Relaxed structures: Ru(0001) on HfO2(001) (tetragonal zirconia structure)

The metal film is strained to fit the substrate, and the learned potential PET-MAD placed it. DFT then relaxed the substrate's upper half and the film's two nearest planes, with the rest of the film rigid.

The substrate's slab alone (24 Hf and 48 O atoms), relaxed in r2SCAN+rVV10:
72
Lattice="3.5686 7.1372 0 -7.1372 7.1372 0 0 0 29.1462" pbc="T T F"
O -1.844 3.571 5.5
O 1.724 3.571 5.5
O -5.413 7.14 5.5
O -1.844 7.14 5.5
O 1.724 7.14 5.5
O -1.844 10.708 5.5
Hf -0.062 3.571 6.439
Hf -3.631 7.139 6.439
Hf -0.063 7.139 6.439
Hf 3.506 7.139 6.439
Hf -3.631 10.708 6.439
Hf -0.062 10.708 6.439
O -0.059 1.786 7.373
O -3.628 5.355 7.373
O -0.059 5.355 7.373
O -3.628 8.924 7.373
O -0.059 8.924 7.373
O -3.628 12.492 7.373
O -1.828 3.57 8.092
O 1.741 3.57 8.092
O -5.396 7.139 8.092
O -1.828 7.139 8.092
O 1.741 7.139 8.092
O -1.828 10.707 8.092
Hf -1.78 1.786 9.068
Hf -5.349 5.355 9.068
Hf -1.78 5.355 9.068
Hf 1.788 5.355 9.068
Hf -5.349 8.923 9.068
Hf -1.78 8.923 9.068
O 0 1.784 10.091
O -3.569 5.353 10.091
O 0 5.353 10.091
O -3.569 8.921 10.091
O 0 8.921 10.091
O -3.569 12.49 10.091
O -1.8 3.565 10.713
O 1.769 3.566 10.711
O -5.37 7.14 10.714
O -1.801 7.14 10.713
O 1.77 7.137 10.713
O -1.798 10.7 10.711
Hf -3.563 3.573 11.696
Hf 0.005 3.575 11.692
Hf -3.564 7.131 11.695
Hf 0.004 7.125 11.691
Hf -3.562 10.711 11.689
Hf -3.564 14.265 11.697
O -0.19 1.785 12.632
O -3.959 5.354 12.619
O -0.402 5.351 12.621
O -3.746 8.924 12.632
O -0.173 8.914 12.629
O -3.936 12.485 12.622
O -2.159 3.569 13.472
O 1.417 3.575 13.463
O -5.714 7.14 13.472
O -2.154 7.135 13.474
O 1.432 7.123 13.47
O -2.133 10.703 13.469
Hf 1.802 5.347 14.365
Hf -5.339 5.351 14.351
Hf -1.773 5.351 14.356
Hf -6.013 8.925 14.385
Hf -2.444 8.921 14.386
Hf 1.127 8.916 14.379
O -0.627 1.785 15.299
O -0.023 5.346 15.288
O -3.595 5.354 15.282
O -4.201 8.933 15.301
O -0.626 8.912 15.295
O -3.592 12.485 15.285

The substrate's slab alone (24 Hf and 48 O atoms), relaxed in r2SCAN+rVV10:
72
Lattice="3.5686 7.1372 0 -7.1372 7.1372 0 0 0 29.1462" pbc="T T F"
O -1.844 3.571 5.5
O 1.724 3.571 5.5
O -5.413 7.14 5.5
O -1.844 7.14 5.5
O 1.724 7.14 5.5
O -1.844 10.708 5.5
Hf -0.062 3.571 6.439
Hf -3.631 7.139 6.439
Hf -0.063 7.139 6.439
Hf 3.506 7.139 6.439
Hf -3.631 10.708 6.439
Hf -0.062 10.708 6.439
O -0.059 1.786 7.373
O -3.628 5.355 7.373
O -0.059 5.355 7.373
O -3.628 8.924 7.373
O -0.059 8.924 7.373
O -3.628 12.492 7.373
O -1.828 3.57 8.092
O 1.741 3.57 8.092
O -5.396 7.139 8.092
O -1.828 7.139 8.092
O 1.741 7.139 8.092
O -1.828 10.707 8.092
Hf -1.78 1.786 9.068
Hf -5.349 5.355 9.068
Hf -1.78 5.355 9.068
Hf 1.788 5.355 9.068
Hf -5.349 8.923 9.068
Hf -1.78 8.923 9.068
O 0 1.784 10.091
O -3.569 5.353 10.091
O 0 5.353 10.091
O -3.569 8.921 10.091
O 0 8.921 10.091
O -3.569 12.49 10.091
O -1.785 3.568 10.707
O 1.784 3.568 10.707
O -5.353 7.136 10.707
O -1.785 7.136 10.707
O 1.784 7.136 10.707
O -1.785 10.705 10.707
Hf 0.002 3.564 11.695
Hf -3.566 7.133 11.695
Hf 0.002 7.133 11.695
Hf -3.566 10.701 11.695
Hf 0.002 10.701 11.695
Hf -3.566 14.27 11.695
O -0.025 1.78 12.658
O -3.594 5.348 12.658
O -0.025 5.348 12.658
O -3.594 8.917 12.658
O -0.025 8.917 12.658
O -3.594 12.486 12.658
O -1.824 3.564 13.403
O 1.744 3.564 13.403
O -5.393 7.132 13.403
O -1.824 7.132 13.403
O 1.744 7.132 13.403
O -1.825 10.701 13.403
Hf -1.835 5.348 14.329
Hf 1.733 5.348 14.329
Hf -5.404 8.917 14.329
Hf -1.835 8.917 14.329
Hf 1.733 8.917 14.329
Hf -1.835 12.485 14.329
O -0.048 1.779 15.264
O -3.616 5.348 15.264
O -0.048 5.348 15.264
O -3.616 8.917 15.264
O -0.048 8.917 15.264
O -3.616 12.485 15.264

The strained film alone (48 Ru atoms), relaxed in r2SCAN+rVV10:
48
Lattice="3.5686 7.1372 0 -7.1372 7.1372 0 0 0 29.1462" pbc="T T F"
Ru 0.085 1.347 17.557
Ru -1.402 3.726 17.557
Ru 1.275 3.726 17.557
Ru -5.565 6.105 17.557
Ru -2.889 6.105 17.557
Ru -0.212 6.105 17.557
Ru 2.464 6.105 17.557
Ru -4.376 8.484 17.557
Ru -1.699 8.484 17.557
Ru 0.977 8.484 17.557
Ru -3.186 10.863 17.557
Ru -0.51 10.863 17.557
Ru -1.274 2.154 19.598
Ru -2.761 4.533 19.598
Ru -0.085 4.533 19.598
Ru -4.248 6.912 19.598
Ru -1.572 6.912 19.598
Ru 1.105 6.912 19.598
Ru -5.735 9.291 19.598
Ru -3.059 9.291 19.598
Ru -0.382 9.291 19.598
Ru -4.546 11.67 19.598
Ru -1.869 11.67 19.598
Ru -3.356 14.049 19.598
Ru 0.078 1.345 21.719
Ru -1.409 3.724 21.719
Ru 1.267 3.724 21.719
Ru -5.573 6.103 21.719
Ru -2.896 6.103 21.719
Ru -0.22 6.103 21.719
Ru 2.457 6.103 21.719
Ru -4.383 8.482 21.719
Ru -1.707 8.482 21.719
Ru 0.97 8.482 21.719
Ru -3.194 10.861 21.719
Ru -0.517 10.861 21.719
Ru -1.31 2.138 23.847
Ru -2.797 4.517 23.847
Ru -0.121 4.517 23.847
Ru -4.284 6.896 23.847
Ru -1.608 6.896 23.847
Ru 1.069 6.896 23.847
Ru -5.771 9.275 23.847
Ru -3.095 9.275 23.847
Ru -0.418 9.275 23.847
Ru -4.581 11.655 23.847
Ru -1.905 11.655 23.847
Ru -3.392 14.034 23.847
